Relaxed point defects in CuHg2InS4 (Pmn21)

Each is one defect in a periodic cell, named by the atoms that it adds and removes. Nearby atoms may have rearranged, and its site needn't be the most stable one. Unless it was free, the lattice is the bulk crystal's, which may come from another functional.

Cu in place of one S atom (Cu7Hg12In6S23, charge +1), relaxed in r2SCAN:
48
Lattice="0 7.0589 -6.6476 8.0223 0 -6.6476 -8.0223 -7.0589 -6.6476" pbc="T T T"
In 0.047 -0.782 -16.571
Hg 1.41 1.937 -16.505
S -2.046 -2.141 -16.001
Cu -0.612 1.385 -15.004
Hg -2.076 -2.353 -13.481
Hg 2.093 -2.486 -13.432
In -4.001 1.099 -13.39
Cu 0.099 -5.9 -13.323
In 4.063 1.057 -13.329
Hg 6.043 4.699 -13.261
S -1.691 2.113 -13.119
S -1.853 -4.802 -12.656
Cu 0.257 1.013 -12.7
S 0.047 -1.164 -12.508
S 2.036 2.299 -12.545
S -3.968 -1.115 -12.297
Hg -2.297 -4.447 -10.189
Hg -6.058 -4.65 -10.106
Cu 3.93 -1.256 -9.997
In 0.037 -1.207 -10.024
Cu -4.04 -1.011 -9.989
Hg 2.137 2.4 -9.965
Hg 6.062 2.391 -10.028
Cu 3.99 5.895 -10.016
Hg -1.948 2.373 -9.585
S 2.069 -2.484 -9.368
S -4.027 -6.074 -9.251
S -5.941 -2.172 -9.311
S -2.147 -2.118 -9.261
S 4.063 0.903 -9.201
S -4.106 1.113 -9.181
S 2.131 4.828 -9.229
S 0.102 1.068 -9.003
Hg 2.024 -2.3 -6.85
Cu 0.059 1.102 -6.683
In 4.044 1.102 -6.709
Hg -1.952 -2.398 -6.645
Hg 1.992 4.762 -6.628
S -1.847 2.217 -5.971
S 1.935 2.263 -6.013
S -6.053 -4.858 -5.858
S 0.036 -1.009 -5.842
S -0.005 6.116 -5.801
S -3.984 -1.2 -5.656
S 3.994 -1.148 -5.677
In 0.031 -1.116 -3.352
S -2.11 -2.22 -2.621
S 0.033 1.156 -2.329

Cu in place of one S atom (Cu7Hg12In6S23, charge -1), loosely relaxed in r2SCAN:
48
Lattice="0 7.0589 -6.6476 8.0223 0 -6.6476 -8.0223 -7.0589 -6.6476" pbc="T T T"
In -0.023 -1.17 -16.756
Hg 2.135 2.442 -16.771
S -2.131 -2.194 -15.946
S 0.004 1.165 -15.855
Cu -0.224 1.625 -13.719
Hg 1.555 -2.443 -13.542
Cu -0.07 -5.989 -13.295
Hg -1.187 -1.972 -13.337
In -3.994 1.013 -13.324
In 3.92 1.018 -13.296
Hg 5.966 4.589 -13.315
S -1.916 -4.758 -12.693
S -1.983 2.286 -12.539
S -3.697 -1.263 -12.359
Cu 0.663 -0.254 -12.394
S 1.682 1.86 -12.432
S 3.727 -1.254 -12.286
Hg -2.028 -4.57 -10.178
Cu -3.901 -1.132 -10.078
In 0.065 -1.003 -10.089
Hg -5.974 -4.709 -9.973
Cu 3.906 -1.197 -9.99
Cu 4.013 5.952 -10.016
Hg -1.9 2.31 -9.929
Hg 5.996 2.41 -9.851
Hg 1.922 2.339 -9.746
S -5.855 -2.197 -9.464
S 2.133 4.832 -9.252
S -3.953 -6.047 -9.169
S -2.069 -2.204 -9.222
S 2.089 -2.304 -9.105
S 3.996 0.945 -9.14
S -4.013 0.969 -9.144
S -0.048 1.166 -8.684
Hg -2.223 -2.294 -6.708
Hg 1.889 -2.592 -6.601
In 4.029 1.065 -6.633
Hg 2.198 4.667 -6.625
Cu -0.064 1.079 -6.409
S -6.122 -4.929 -5.995
S 1.901 2.194 -5.899
S 0.024 5.949 -5.945
S -0.096 -1.109 -5.752
S -2.036 2.165 -5.818
S 3.952 -1.214 -5.652
In -0.042 -1.167 -3.276
S -2.182 -2.26 -2.603
S 0.012 1.119 -2.315

Cu in place of one S atom (Cu7Hg12In6S23, charge -3), relaxed in r2SCAN:
48
Lattice="0 7.0589 -6.6476 8.0223 0 -6.6476 -8.0223 -7.0589 -6.6476" pbc="T T T"
In 0.097 -0.733 -16.827
S -2.015 -2.217 -16.052
Hg 1 1.648 -15.387
Cu 0.114 -5.905 -13.452
Hg 1.885 -2.614 -13.495
Hg -1.972 -2.253 -13.506
In 3.943 1.153 -13.39
Hg 6.014 4.623 -13.415
In -4.115 1.127 -13.294
S -1.835 -4.761 -12.893
Cu 0.038 1.329 -12.942
S -1.961 2.321 -12.599
S 0.058 -0.912 -12.529
S 2.007 2.391 -12.378
S 3.852 -1.096 -12.344
S -3.907 -1.121 -12.207
Hg -1.481 -5.292 -10.322
Hg -5.703 -4.671 -10.063
Cu 3.947 -1.164 -10.054
In 0.055 -1.141 -10.022
Hg 6.144 2.415 -10.03
Cu 4.086 5.89 -10.027
Cu -4.009 -1.071 -9.858
Hg -2.102 2.281 -9.878
Hg 2.132 2.393 -9.826
S 2.127 -2.335 -9.41
S -5.885 -2.272 -9.348
S -2.046 -2.179 -9.194
S 4.132 0.95 -9.219
S -4.236 1.134 -9.207
S 2.207 4.855 -9.235
S -3.925 -6.147 -9.096
S 0.044 1.147 -8.991
Cu -1.207 -4.102 -8.052
Hg 2.034 -2.329 -6.931
Cu 0.046 1.117 -6.684
In 4.106 1.1 -6.744
Hg -2.037 -1.974 -6.587
Hg 2.133 4.704 -6.597
S 0.015 5.991 -6.168
S -1.912 2.185 -6.005
S 1.988 2.211 -6.015
S -6.153 -4.88 -5.765
S 0.126 -0.977 -5.774
S 4.038 -1.14 -5.699
In 0.066 -1.136 -3.262
S -2.11 -2.221 -2.739
S 0.153 1.181 -2.468

Cu in place of one S atom (Cu7Hg12In6S23, charge -2, atomic moments summing to 0.7 μB), relaxed in r2SCAN:
48
Lattice="0 7.0589 -6.6476 8.0223 0 -6.6476 -8.0223 -7.0589 -6.6476" pbc="T T T"
In -0.026 -0.882 -16.776
S -2.085 -2.264 -15.979
Hg 1.093 1.797 -15.489
Hg 1.892 -2.598 -13.472
Cu 0.125 -5.897 -13.385
Hg -1.955 -2.263 -13.412
In 4 1.164 -13.376
Hg 6.047 4.664 -13.396
In -4.102 1.148 -13.276
Cu 0.074 1.326 -13.075
S -1.819 -4.748 -12.781
S 0.078 -0.891 -12.552
S -1.918 2.306 -12.638
S 3.881 -1.096 -12.352
S 2.02 2.396 -12.441
S -3.921 -1.107 -12.216
Hg -1.542 -5.607 -10.276
Hg -5.829 -4.631 -10.069
Cu 3.963 -1.174 -10.057
In 0.072 -1.155 -10.043
Hg 6.097 2.366 -10.017
Cu 4.056 5.927 -9.999
Cu -3.985 -1.076 -9.883
Hg -2.065 2.319 -9.901
Hg 2.093 2.382 -9.882
S 2.138 -2.348 -9.404
S -2.017 -2.292 -9.279
S -5.938 -2.178 -9.337
S 2.172 4.843 -9.261
S 4.085 0.943 -9.204
S -4.171 1.117 -9.199
S -4.003 -6.087 -9.095
S 0.03 1.122 -8.999
Cu -1.22 -4.107 -8.099
Hg 2.101 -2.264 -6.913
Hg -2.045 -1.991 -6.651
Cu 0.054 1.122 -6.69
In 4.117 1.143 -6.724
Hg 2.143 4.706 -6.652
S 0.062 6.014 -6.068
S -1.872 2.217 -5.99
S 1.977 2.231 -6.014
S 0.112 -0.982 -5.812
S -6.13 -4.843 -5.742
S 4.07 -1.105 -5.669
In 0.057 -1.117 -3.314
S -2.099 -2.216 -2.714
S 0.111 1.168 -2.407

Cu in place of one In atom (Cu7Hg12In5S24, charge -2), relaxed in r2SCAN:
48
Lattice="0 7.0589 -6.6476 8.0223 0 -6.6476 -8.0223 -7.0589 -6.6476" pbc="T T T"
In 0.002 -1.132 -16.632
Hg 2.054 2.502 -16.602
S -2.12 -2.251 -15.901
S 0.028 1.115 -15.608
Hg 5.976 4.681 -13.356
Cu 0.012 -5.923 -13.279
Hg -1.862 -2.313 -13.285
Hg 1.88 -2.276 -13.296
In -4.009 1.129 -13.285
Cu -0.014 1.087 -13.278
In 3.998 1.108 -13.305
S -1.903 -4.821 -12.575
S -1.897 2.253 -12.569
S 1.898 2.263 -12.591
S -4.01 -1.146 -12.29
S -0.007 -0.972 -12.303
Hg -5.966 -4.719 -10.011
Cu -3.97 -1.149 -9.966
Cu -0.029 -1.11 -9.994
Cu 3.927 -1.144 -9.972
Hg 1.871 2.242 -9.992
Hg 6.039 2.343 -9.996
Cu 3.997 5.909 -9.96
Hg -1.934 -4.564 -9.941
Hg -1.87 2.283 -9.948
S 1.941 -2.123 -9.358
S -5.901 -2.252 -9.259
S -2.002 -2.14 -9.347
S 2.099 4.78 -9.276
S -3.961 -6.065 -9.139
S -4.022 0.997 -9.149
S 4.019 1.005 -9.141
S 0.002 0.938 -8.986
Hg -2.043 -2.379 -6.856
Hg 1.981 -2.345 -6.873
Cu -0.009 1.076 -6.708
In 4.02 1.116 -6.652
Hg 2.024 4.704 -6.707
S -6.117 -4.805 -5.935
S -1.882 2.225 -5.938
S 1.881 2.227 -5.946
S -0.023 -1.039 -5.812
S -0.018 6.039 -5.832
S -3.996 -1.145 -5.637
S 3.977 -1.147 -5.63
In -0.027 -1.162 -3.346
S -2.168 -2.255 -2.629
S 0.027 1.105 -2.308

Cu in place of one In atom (Cu7Hg12In5S24, charge -1, atomic moments summing to 0.9 μB), relaxed in r2SCAN:
48
Lattice="0 7.0589 -6.6476 8.0223 0 -6.6476 -8.0223 -7.0589 -6.6476" pbc="T T T"
In 0.01 -1.129 -16.637
Hg 2.057 2.492 -16.621
S -2.114 -2.249 -15.906
S 0.03 1.123 -15.602
Cu 0.005 -5.92 -13.274
Hg -1.893 -2.321 -13.307
Hg 1.889 -2.292 -13.302
In -4.011 1.132 -13.292
Cu -0.013 1.077 -13.276
In 3.991 1.105 -13.304
Hg 5.983 4.678 -13.35
S -1.904 -4.813 -12.57
S -1.895 2.262 -12.577
S 1.884 2.257 -12.582
S -4.01 -1.139 -12.292
S -0.012 -0.989 -12.312
Hg -5.979 -4.727 -10.009
Cu -3.975 -1.142 -9.961
Cu -0.025 -1.105 -10.003
Cu 3.922 -1.147 -9.985
Hg 1.895 2.246 -9.986
Hg -1.878 2.294 -9.951
Hg 6.04 2.342 -10.002
Cu 3.991 5.909 -9.953
Hg -1.937 -4.571 -9.948
S -1.998 -2.114 -9.358
S 1.948 -2.129 -9.351
S -5.892 -2.254 -9.257
S 2.099 4.77 -9.27
S -4.021 1.007 -9.151
S -3.957 -6.059 -9.146
S 4.017 0.997 -9.136
S -0.01 0.935 -8.978
Hg -2.014 -2.362 -6.853
Hg 1.993 -2.338 -6.855
Cu 0 1.078 -6.709
Hg 2.024 4.702 -6.696
In 4.018 1.112 -6.644
S -6.125 -4.805 -5.936
S -1.892 2.223 -5.938
S 1.879 2.227 -5.943
S -0.018 -1.027 -5.805
S -0.018 6.045 -5.832
S -3.997 -1.159 -5.649
S 3.98 -1.156 -5.625
In -0.027 -1.16 -3.335
S -2.167 -2.263 -2.629
S 0.021 1.108 -2.303

Hg in place of one S atom (Cu6Hg13In6S23, charge +2), relaxed in r2SCAN:
48
Lattice="0 7.0589 -6.6476 8.0223 0 -6.6476 -8.0223 -7.0589 -6.6476" pbc="T T T"
In -0.002 -1.396 -16.783
Hg 2.36 2.607 -16.823
S -2.14 -2.289 -15.948
Hg 0.028 1.16 -15.426
Hg -2.066 -2.363 -13.399
Hg 2.018 -2.331 -13.432
Hg 5.978 4.632 -13.405
Cu 0.015 -5.934 -13.275
In -4.021 1.097 -13.31
In 4.025 1.123 -13.301
Cu 0.006 1.15 -12.752
S -1.888 -4.814 -12.6
S -1.918 2.263 -12.605
S 1.919 2.277 -12.585
S -0.022 -1.059 -12.481
S -4.018 -1.145 -12.286
S 3.964 -1.134 -12.283
Hg -2.4 -4.43 -10.173
Hg -5.997 -4.842 -10.075
Cu -4.034 -1.073 -9.992
In -0.016 -1.134 -9.991
Cu 3.961 -1.149 -9.986
Hg 6.038 2.281 -10.033
Hg -1.899 2.364 -9.984
Hg 2.051 2.356 -9.973
Cu 4.005 5.874 -10.02
S -5.88 -2.301 -9.325
S 2.119 4.811 -9.284
S -2.151 -2.153 -9.202
S 2.088 -2.195 -9.19
S -4.008 1.036 -9.157
S 4.029 0.97 -9.168
S -3.943 -6.131 -9.147
S 0.036 1.112 -8.953
Cu 0.017 1.125 -6.661
In 4.011 1.102 -6.688
Hg 2.018 4.693 -6.727
Hg -2.017 -2.324 -6.609
Hg 1.992 -2.3 -6.586
S -6.129 -4.799 -5.963
S 1.904 2.238 -5.966
S -1.875 2.225 -5.948
S -0.024 6.04 -5.899
S -0.023 -0.972 -5.803
S 4.048 -1.141 -5.657
In -0.011 -1.132 -3.316
S -2.149 -2.249 -2.661
S 0.025 1.132 -2.278

Hg in place of one S atom (Cu6Hg13In6S23, charge -2), relaxed in r2SCAN:
48
Lattice="0 7.0589 -6.6476 8.0223 0 -6.6476 -8.0223 -7.0589 -6.6476" pbc="T T T"
Hg 2.244 1.755 -17.297
In -0.085 -1.089 -16.599
S -2.169 -2.247 -15.873
S 0.11 1.157 -15.609
Cu -0.651 -6.043 -13.413
Hg -1.96 -2.081 -13.285
Cu 0.097 1.183 -13.334
Hg 5.939 4.735 -13.318
In 4.054 1.131 -13.195
In -4.155 1.526 -13.006
S -2.283 -4.749 -12.528
Hg 0.592 -3.867 -12.477
S 0.133 -0.912 -12.46
S -1.728 2.283 -12.525
S 1.956 2.312 -12.536
S 7.934 6.129 -12.466
S -3.981 -0.978 -12.301
Hg -5.802 -4.719 -10.031
Cu -3.948 -1.12 -9.998
In 0.03 -1.126 -10.008
Hg -1.975 2.338 -9.994
Hg 1.972 2.365 -9.997
Hg -1.989 -4.796 -9.904
Cu 3.893 -1.147 -9.923
Hg 6.038 2.344 -9.911
Cu 3.954 5.92 -9.919
S -5.949 -2.192 -9.552
S 2.077 -2.372 -9.328
S -2.087 -2.264 -9.259
S 2.062 4.811 -9.184
S 3.979 0.987 -9.12
S -4.013 -6.131 -8.998
S -3.849 0.929 -8.977
S 0.024 1.111 -8.892
Hg -5.074 -3.045 -7.167
Hg 1.96 -2.346 -6.856
Hg -1.968 -2.33 -6.63
Cu -0.065 1.131 -6.606
In 3.775 1.073 -6.645
Hg 2.058 4.826 -6.571
S 1.763 2.324 -5.919
S 0.045 -0.965 -5.753
S -1.886 2.319 -5.843
S 3.91 -1.155 -5.586
S -3.962 -1.078 -5.549
In -0.037 -1.122 -3.275
S -2.165 -2.224 -2.58
S 0.034 1.147 -2.259

Hg in place of one S atom (Cu6Hg13In6S23, charge -4), relaxed in r2SCAN:
48
Lattice="0 7.0589 -6.6476 8.0223 0 -6.6476 -8.0223 -7.0589 -6.6476" pbc="T T T"
Hg 2.445 2.536 -17.188
In -0.086 -0.965 -16.652
S -2.137 -2.157 -15.874
S 0.164 1.205 -15.567
Cu -0.44 -5.982 -13.479
Hg -1.78 -2.142 -13.276
Cu -0.07 1.149 -13.308
Hg 5.989 4.719 -13.341
In -4.734 1.209 -13.194
In 4.005 1.102 -13.127
Hg 0.862 -3.82 -12.819
S -2.129 -4.788 -12.554
S -1.966 2.118 -12.584
S 7.934 6.167 -12.538
S 0.281 -0.904 -12.424
S 1.885 2.289 -12.441
S -3.792 -1.157 -12.207
S 4.018 -1.026 -12.025
Hg -5.898 -4.878 -10.102
Hg -2.272 2.141 -10.111
S -6.079 -2.296 -9.951
In 0.022 -1.044 -9.99
Hg -1.864 -4.722 -9.947
Cu -3.96 -1.292 -9.868
Hg 1.934 2.374 -9.878
Hg 6.037 2.468 -9.946
Cu 3.922 5.895 -9.905
Cu 4.059 -1.005 -9.792
S -3.917 -6.083 -9.233
S -1.988 -2.253 -9.165
S -2.162 4.741 -9.219
S 2.11 -1.972 -9.077
S 2.061 4.835 -9.094
S 4.034 1.136 -9.039
S -4.049 0.788 -8.896
S -0.128 1.208 -8.921
Hg -4.782 -3.012 -7.555
Hg 1.917 -2.407 -6.67
Cu -0.134 1.059 -6.642
In 3.878 1.062 -6.556
Hg -2.107 -2.471 -6.404
Hg 2.139 4.781 -6.344
S 1.752 2.202 -6.026
S -1.908 2.305 -5.858
S -0.064 -1.012 -5.732
S 3.956 -1.207 -5.579
In -0.055 -1.202 -3.265
S -0.027 1.107 -2.388

Hg in place of one S atom (Cu6Hg13In6S23, charge +1, atomic moments summing to 0.6 μB), relaxed in r2SCAN:
48
Lattice="0 7.0589 -6.6476 8.0223 0 -6.6476 -8.0223 -7.0589 -6.6476" pbc="T T T"
Hg 2.311 2.628 -16.847
In 0.058 -1.267 -16.653
S -2.134 -2.322 -15.984
Hg -0.014 1.277 -15.446
Hg 2.005 -2.338 -13.466
Hg -2.073 -2.39 -13.449
Hg 6.005 4.653 -13.371
Cu -0.02 -5.963 -13.271
In -4.035 1.082 -13.344
In 4.008 1.11 -13.31
Cu -0.015 1.148 -12.754
S -1.903 -4.816 -12.606
S -1.944 2.26 -12.581
S 1.908 2.269 -12.579
S -0.032 -1.067 -12.49
S -4.007 -1.147 -12.294
S 3.957 -1.145 -12.288
Hg -5.969 -4.867 -10.078
Hg -2.151 -4.456 -10.08
Cu -4.075 -1.063 -10.002
In -0.029 -1.123 -9.997
Cu 3.968 -1.144 -9.996
Hg 6.06 2.28 -10.047
Hg -1.927 2.354 -9.974
Hg 2.065 2.364 -9.957
Cu 4.018 5.876 -9.999
S -5.829 -2.39 -9.335
S 2.125 4.815 -9.275
S -3.922 -6.123 -9.167
S 2.087 -2.172 -9.198
S -2.181 -2.058 -9.21
S -4.054 1.05 -9.169
S 4.038 0.967 -9.163
S 0.036 1.127 -8.961
Hg -2.023 -2.337 -6.662
Cu 0.01 1.11 -6.664
In 4.017 1.102 -6.679
Hg 2.002 4.696 -6.695
Hg 1.989 -2.309 -6.6
S -6.149 -4.822 -5.982
S -1.893 2.212 -5.968
S 1.898 2.226 -5.98
S -0.033 -0.988 -5.798
S -0.021 6.016 -5.85
S 4.037 -1.148 -5.652
In -0.015 -1.146 -3.308
S -2.157 -2.252 -2.646
S 0.026 1.111 -2.282

Hg in place of one S atom (Cu6Hg13In6S23, charge -1, atomic moments summing to 0.6 μB), relaxed in r2SCAN:
48
Lattice="0 7.0589 -6.6476 8.0223 0 -6.6476 -8.0223 -7.0589 -6.6476" pbc="T T T"
In -0.049 -1.122 -16.617
Hg 2.045 2.329 -16.369
S -2.154 -2.238 -15.88
S -0.095 1.067 -15.487
Cu -0.634 -6.123 -13.457
Hg -2.001 -2.041 -13.282
In -4.074 1.521 -13.303
Hg 5.971 4.712 -13.337
Cu 0.019 0.972 -13.206
In 4.045 1.102 -13.24
S -2.199 -4.714 -12.633
S 1.909 2.204 -12.569
S -1.721 2.271 -12.56
S 0.245 -1.176 -12.5
S -4.057 -0.837 -12.31
Hg 0.779 -4.332 -12.119
Hg -5.87 -4.66 -10.092
Hg -2.011 -4.744 -10.035
Cu -4.008 -1.075 -10.022
In 0.004 -1.138 -10.049
Cu 3.978 -1.115 -9.984
Hg 1.957 2.34 -9.998
Hg -1.975 2.394 -10.048
Hg 6.043 2.387 -9.951
Cu 3.99 5.898 -9.975
S -5.916 -2.195 -9.385
S -2.133 -2.228 -9.315
S 2.089 4.808 -9.274
S -4.02 -6.109 -9.164
S 2.123 -2.174 -9.169
S 3.996 1.007 -9.177
S -3.934 1.005 -9.079
S -0.03 1.103 -8.947
Hg -5.186 -3.044 -6.975
Hg -1.896 -2.351 -6.721
In 3.815 1.089 -6.701
Cu -0.054 1.162 -6.652
Hg 2.098 4.83 -6.688
Hg 1.958 -2.406 -6.622
S 1.795 2.344 -5.985
S -1.906 2.293 -5.892
S 0.03 -0.925 -5.781
S -0.04 6.082 -5.823
S -3.936 -1.135 -5.607
S 3.969 -1.134 -5.626
In -0.024 -1.106 -3.305
S -2.141 -2.219 -2.599
S 0.036 1.161 -2.296

Hg in place of one In atom (Cu6Hg13In5S24, charge -1), loosely relaxed in r2SCAN:
48
Lattice="0 7.0589 -6.6476 8.0223 0 -6.6476 -8.0223 -7.0589 -6.6476" pbc="T T T"
Hg 2.06 2.391 -16.653
In -0.026 -1.134 -16.635
S -2.14 -2.252 -15.919
S 0.019 1.137 -15.651
Hg 5.99 4.688 -13.355
Cu 0.017 -5.926 -13.292
Hg -1.972 -2.365 -13.323
Hg 1.961 -2.328 -13.333
In -4.007 1.123 -13.293
Cu -0.019 1.147 -13.344
In 3.998 1.12 -13.305
S -1.896 -4.829 -12.593
S -0.02 -0.979 -12.564
S -1.894 2.239 -12.569
S 1.886 2.251 -12.591
S -4.022 -1.14 -12.283
Hg -5.971 -4.718 -10.012
Hg -1.981 -4.663 -9.998
Hg -0.013 -1.159 -9.982
Cu -4.058 -1.145 -9.975
Cu 4.033 -1.123 -9.986
Hg -1.941 2.32 -9.98
Hg 1.961 2.303 -10.017
Hg 6.047 2.349 -9.986
Cu 3.996 5.913 -9.963
S -5.945 -2.259 -9.277
S -2.227 -2.277 -9.253
S 2.202 -2.265 -9.255
S 2.114 4.801 -9.269
S -3.991 -6.078 -9.133
S -4.001 0.975 -9.143
S 4.025 1.005 -9.146
S 0.014 1.187 -8.888
Hg -2.036 -2.381 -6.74
Hg 2.001 -2.345 -6.745
In 4.011 1.118 -6.662
Hg 2.001 4.711 -6.705
Cu -0.014 1.135 -6.61
S -6.117 -4.808 -5.946
S -1.912 2.248 -5.915
S 1.9 2.249 -5.929
S -0.02 -1.012 -5.824
S -0.021 6.053 -5.831
S -4.014 -1.131 -5.632
S 4.005 -1.131 -5.621
In 0.003 -1.141 -3.341
S -2.115 -2.243 -2.624
S 0.027 1.12 -2.309

In in place of one S atom (Cu6Hg12In7S23, charge +1), relaxed in r2SCAN:
48
Lattice="0 7.0589 -6.6476 8.0223 0 -6.6476 -8.0223 -7.0589 -6.6476" pbc="T T T"
Hg 2.337 2.057 -17.327
In -0.035 -1.066 -16.59
S -2.148 -2.183 -15.878
S 0.231 1.235 -15.71
Hg 2.053 -1.697 -13.473
Cu 0.125 1.227 -13.399
Hg -2.042 -2.326 -13.332
In 4.099 1.216 -13.275
Hg 5.916 4.75 -13.339
In 0.839 -4.28 -13.13
In -4.05 1.193 -12.87
S -1.788 2.245 -12.563
S 1.972 2.302 -12.568
S -2.096 -4.816 -12.419
S -0.104 -0.844 -12.431
S -4.014 -1.216 -12.198
Hg -5.858 -4.748 -9.995
Hg -1.876 2.331 -9.974
Hg 2.043 2.331 -10.034
Hg 5.987 2.405 -9.983
Cu -3.961 -1.155 -9.918
In 0.066 -1.155 -9.934
Cu 3.92 -1.165 -9.918
Cu 3.955 6.019 -9.868
Hg -1.992 -4.781 -9.711
S 2.118 -2.444 -9.376
S -5.914 -2.209 -9.294
S -2.083 -2.266 -9.244
S 2.102 4.804 -9.244
S -3.889 0.962 -9.076
S 4.021 0.976 -9.098
S 0.089 1.102 -8.892
S -4.056 -6.044 -8.816
Hg 2.001 -2.332 -6.83
Cu 7.269 0.755 -6.799
Hg -1.99 -2.391 -6.678
Hg 2.046 4.71 -6.716
Cu -0.021 1.116 -6.606
In 3.855 1.102 -6.63
S -1.843 2.328 -5.881
S 0.006 -1.006 -5.812
S 1.814 2.278 -5.843
S 0 6.005 -5.784
S -3.938 -1.061 -5.571
S 3.936 -1.117 -5.548
In -0.027 -1.189 -3.335
S -2.156 -2.258 -2.606
S -0.044 1.096 -2.289

In in place of one S atom (Cu6Hg12In7S23, charge +3), relaxed in r2SCAN:
48
Lattice="0 7.0589 -6.6476 8.0223 0 -6.6476 -8.0223 -7.0589 -6.6476" pbc="T T T"
In -0.006 -1.478 -16.816
Hg 2.363 2.617 -16.839
S -2.152 -2.283 -15.958
In 0.036 1.351 -15.139
Hg 2.038 -2.364 -13.456
Hg -2.094 -2.386 -13.415
Hg 5.982 4.627 -13.426
Cu 0.022 -5.933 -13.282
In -4.028 1.083 -13.325
In 4.043 1.113 -13.307
S -1.888 -4.822 -12.616
Cu 0.013 1.104 -12.571
S -1.904 2.256 -12.644
S 1.915 2.273 -12.616
S -0.021 -1.108 -12.49
S -4.014 -1.149 -12.293
S 3.95 -1.143 -12.292
Hg -2.412 -4.413 -10.211
Hg -5.997 -4.871 -10.103
In -0.021 -1.15 -9.992
Cu 3.941 -1.161 -9.997
Cu -4.027 -1.079 -9.998
Hg 6.032 2.271 -10.048
Hg -1.903 2.38 -9.96
Cu 3.997 5.875 -10.031
Hg 2.057 2.38 -9.937
S -5.875 -2.298 -9.337
S 2.112 4.825 -9.297
S -3.922 -6.133 -9.161
S -2.154 -2.161 -9.196
S 2.081 -2.205 -9.181
S -4.018 1.032 -9.172
S 4.022 0.959 -9.19
S 0.033 1.108 -8.973
Cu 0.025 1.133 -6.68
In 4.009 1.096 -6.706
Hg 2.019 4.702 -6.735
Hg -2.017 -2.298 -6.595
Hg 2.001 -2.27 -6.558
S -6.122 -4.807 -5.964
S -1.867 2.226 -5.96
S 1.907 2.246 -5.984
S -0.027 6.047 -5.902
S -0.024 -0.959 -5.81
S 4.065 -1.143 -5.667
In -0.018 -1.115 -3.322
S -2.156 -2.242 -2.678
S 0.025 1.148 -2.281

In in place of one S atom (Cu6Hg12In7S23, charge -1), relaxed in r2SCAN:
48
Lattice="0 7.0589 -6.6476 8.0223 0 -6.6476 -8.0223 -7.0589 -6.6476" pbc="T T T"
Hg 2.249 1.897 -17.17
In -0.078 -1.089 -16.6
S -2.183 -2.23 -15.901
S 0.1 1.126 -15.56
Cu -0.661 -6.048 -13.438
Hg -2.081 -2.008 -13.346
Cu 0.072 1.03 -13.288
Hg 5.938 4.734 -13.317
In 4.041 1.122 -13.212
In -4.185 1.568 -12.999
S -2.234 -4.705 -12.523
In 0.674 -3.919 -12.474
S -1.74 2.214 -12.528
S 1.915 2.242 -12.539
S 7.937 6.142 -12.461
S 0.119 -1.107 -12.427
S -4.047 -0.923 -12.281
Hg -5.791 -4.719 -10.072
Cu -3.935 -1.102 -9.984
Hg -1.947 2.376 -9.99
Hg 2.002 2.38 -9.995
Hg -1.978 -4.82 -9.877
In 0.011 -1.126 -9.946
Cu 3.903 -1.141 -9.944
Hg 6.043 2.353 -9.939
Cu 3.943 5.962 -9.932
S -5.928 -2.194 -9.576
S 2.088 -2.35 -9.309
S -2.104 -2.282 -9.246
S 2.073 4.822 -9.197
S 3.997 0.988 -9.135
S -4.026 -6.093 -8.977
S -3.864 0.957 -9.009
S 0.031 1.125 -8.898
Hg -5.143 -2.928 -7.162
Hg 1.984 -2.403 -6.815
In 3.806 1.091 -6.66
Hg -1.904 -2.395 -6.634
Cu -0.056 1.127 -6.61
Hg 2.034 4.825 -6.598
S -1.892 2.31 -5.865
S 1.779 2.326 -5.942
S 0.053 -0.976 -5.767
S -3.93 -1.109 -5.575
S 3.916 -1.135 -5.595
In -0.03 -1.121 -3.288
S -2.159 -2.215 -2.583
S 0.039 1.158 -2.273

In in place of one S atom (Cu6Hg12In7S23, charge -3), relaxed in r2SCAN:
48
Lattice="0 7.0589 -6.6476 8.0223 0 -6.6476 -8.0223 -7.0589 -6.6476" pbc="T T T"
Hg 1.491 1.858 -17.662
In -0.236 -0.789 -16.544
In 0.637 1.56 -15.133
Hg 2.01 -2 -13.624
Cu 0.048 -5.964 -13.504
In -3.889 1.117 -13.527
Hg -2.088 -2.386 -13.355
Hg 6.024 4.659 -13.379
In 4.062 1.135 -13.167
S -1.856 -4.85 -12.723
Cu 0.088 1.178 -12.688
S -1.9 2.249 -12.461
S -0.037 -1.044 -12.357
S -4.004 -1.012 -12.261
S 2.038 2.298 -12.194
Hg -1.534 -4.731 -9.982
Cu 3.961 5.821 -10.022
Hg -5.811 -4.652 -9.9
Cu 3.907 -1.232 -9.95
Cu -4.119 -0.901 -9.93
Hg -2.185 2.169 -9.866
Hg 6.033 2.312 -9.943
In -0.012 -1.171 -9.849
Hg 2.102 2.428 -9.634
S -5.99 -2.168 -9.493
S -3.863 -6.159 -9.333
S 2.061 -2.352 -9.28
S 5.755 4.683 -9.26
S -2.256 -2.03 -9.248
S 4.036 0.88 -9.092
S 2.069 4.891 -9.133
S -0.017 1.148 -8.912
S -4.266 1.171 -8.943
S -5.999 -4.651 -6.811
Hg 1.99 -2.473 -6.796
Hg -2.043 -2.416 -6.782
Cu 0.04 1.055 -6.608
In 4.056 1.07 -6.616
Hg 1.96 4.715 -6.486
S -1.83 2.235 -5.893
S 1.941 2.208 -5.929
S -0.08 6.074 -5.911
S -0.007 -1.093 -5.838
S 3.972 -1.215 -5.668
S -4.025 -1.157 -5.59
In -0.066 -1.245 -3.366
S -2.177 -2.32 -2.654
S 0.031 1.039 -2.516
